Relaxed surfaces of Zr2Te (P63/mmc)

Miller indices refer to the conventional cell with roughly a = 3.6 Å, c = 12.6 Å. A slab's termination, or an adsorbate's site, needn't be the most stable one. Unless it was free, the lattice is the bulk crystal's, which may come from another functional.

A (0001) slab (4 Te and 8 Zr atoms), relaxed in r2SCAN:
12
Lattice="3.6167 0 0 0 6.2643 0 0 0 28.0109" pbc="T T F"
Te 0 6.179 7.62
Zr 1.808 1.084 9.56
Zr 0 4.151 9.631
Zr 0 2.098 11.923
Zr 1.808 5.257 11.917
Te 0 0.025 14.015
Te 1.808 3.157 13.996
Zr 0 2.125 16.094
Zr 1.808 5.23 16.088
Zr 1.808 1.019 18.38
Zr 0 4.216 18.451
Te 1.808 3.047 20.391

A (0001) slab (2 Te and 4 Zr atoms), relaxed in r2SCAN with the first 2 atoms held:
6
Lattice="3.6167 0 0 -1.8083 3.1321 0 0 0 25.9262" pbc="T T F"
Zr 0 2.088 11.921
Te 0 0 14.005
Te 0 0 7.518
Zr 1.808 1.044 9.524
Zr 0 2.088 16.086
Zr 1.808 1.044 18.363

A (10-10) slab (10 Te and 20 Zr atoms), relaxed in r2SCAN:
30
Lattice="3.6167 0 0 0 13.0109 0 0 0 30.6607" pbc="T T F"
Te 0 9.758 7.337
Zr 1.808 7.855 8.779
Zr 1.808 11.662 8.779
Zr 0 0.952 9.809
Zr 0 5.553 9.809
Te 1.808 3.253 10.125
Te 1.808 9.758 10.867
Zr 0 7.742 11.928
Zr 0 11.774 11.928
Zr 1.808 1.136 12.644
Zr 1.808 5.369 12.644
Te 0 3.253 13.552
Te 0 9.758 14.016
Zr 1.808 7.668 14.946
Zr 1.808 11.849 14.946
Zr 0 1.162 15.715
Zr 0 5.343 15.715
Te 1.808 3.253 16.645
Te 1.808 9.758 17.109
Zr 0 7.642 18.017
Zr 0 11.875 18.017
Zr 1.808 1.237 18.733
Zr 1.808 5.268 18.733
Te 0 3.253 19.794
Te 0 9.758 20.536
Zr 1.808 7.458 20.852
Zr 1.808 12.059 20.852
Zr 0 1.349 21.881
Zr 0 5.156 21.881
Te 1.808 3.253 23.323

A (10-13) slab (10 Te and 20 Zr atoms), relaxed in r2SCAN with the first 12 atoms held:
30
Lattice="3.6167 0 0 1.8083 16.0492 0 0 0 27.3218" pbc="T T F"
Te 3.617 13.185 12.204
Zr 1.808 15.486 12.578
Zr 3.617 10.272 12.676
Zr 3.617 7.156 13.002
Zr 1.808 1.942 13.1
Te 3.617 4.243 13.474
Te 1.808 11.351 14.743
Zr 3.617 13.652 15.118
Zr 1.808 8.438 15.216
Zr 1.808 5.322 15.541
Zr 3.617 0.108 15.639
Te 1.808 2.409 16.013
Zr 3.617 2.634 7.865
Te 3.617 7.497 7.927
Zr 3.617 13.313 7.982
Zr 1.808 5.11 8.214
Zr 3.617 10.364 8.376
Te 1.808 15.14 9.398
Zr 1.808 1.334 10.068
Zr 1.808 12.085 10.185
Zr 1.808 8.867 10.389
Zr 3.617 3.733 10.689
Te 1.808 6.037 10.944
Te 3.617 9.449 17.503
Zr 1.808 11.903 17.542
Zr 3.617 6.538 17.72
Zr 3.617 3.475 18.04
Zr 3.617 14.443 18.023
Te 3.617 0.532 18.756
Te 1.808 5.142 19.642

A (10-12) slab (10 Te and 20 Zr atoms), relaxed in r2SCAN:
30
Lattice="3.6167 0 0 0 14.4404 0 0 0 28.2424" pbc="T T F"
Te 1.808 7.222 8.019
Zr 1.808 10.114 8.02
Te 0 0.255 8.184
Zr 1.808 2.444 8.695
Zr 0 4.98 8.753
Zr 0 11.977 9.514
Zr 0 8.723 10.104
Zr 0 1.236 11.184
Te 1.808 13.387 11.285
Te 0 6.072 11.367
Zr 1.808 3.755 11.532
Zr 1.808 10.472 12.066
Zr 1.808 7.501 13.159
Te 0 11.86 13.956
Zr 1.808 14.266 14.069
Zr 0 2.386 14.174
Te 1.808 4.792 14.287
Zr 0 9.151 15.083
Zr 0 6.18 16.177
Zr 0 12.897 16.71
Te 1.808 10.58 16.875
Te 0 3.265 16.958
Zr 1.808 0.976 17.058
Zr 1.808 7.929 18.138
Zr 1.808 4.675 18.729
Zr 1.808 11.673 19.49
Zr 0 14.208 19.548
Te 1.808 1.956 20.059
Zr 0 6.538 20.222
Te 0 9.43 20.223
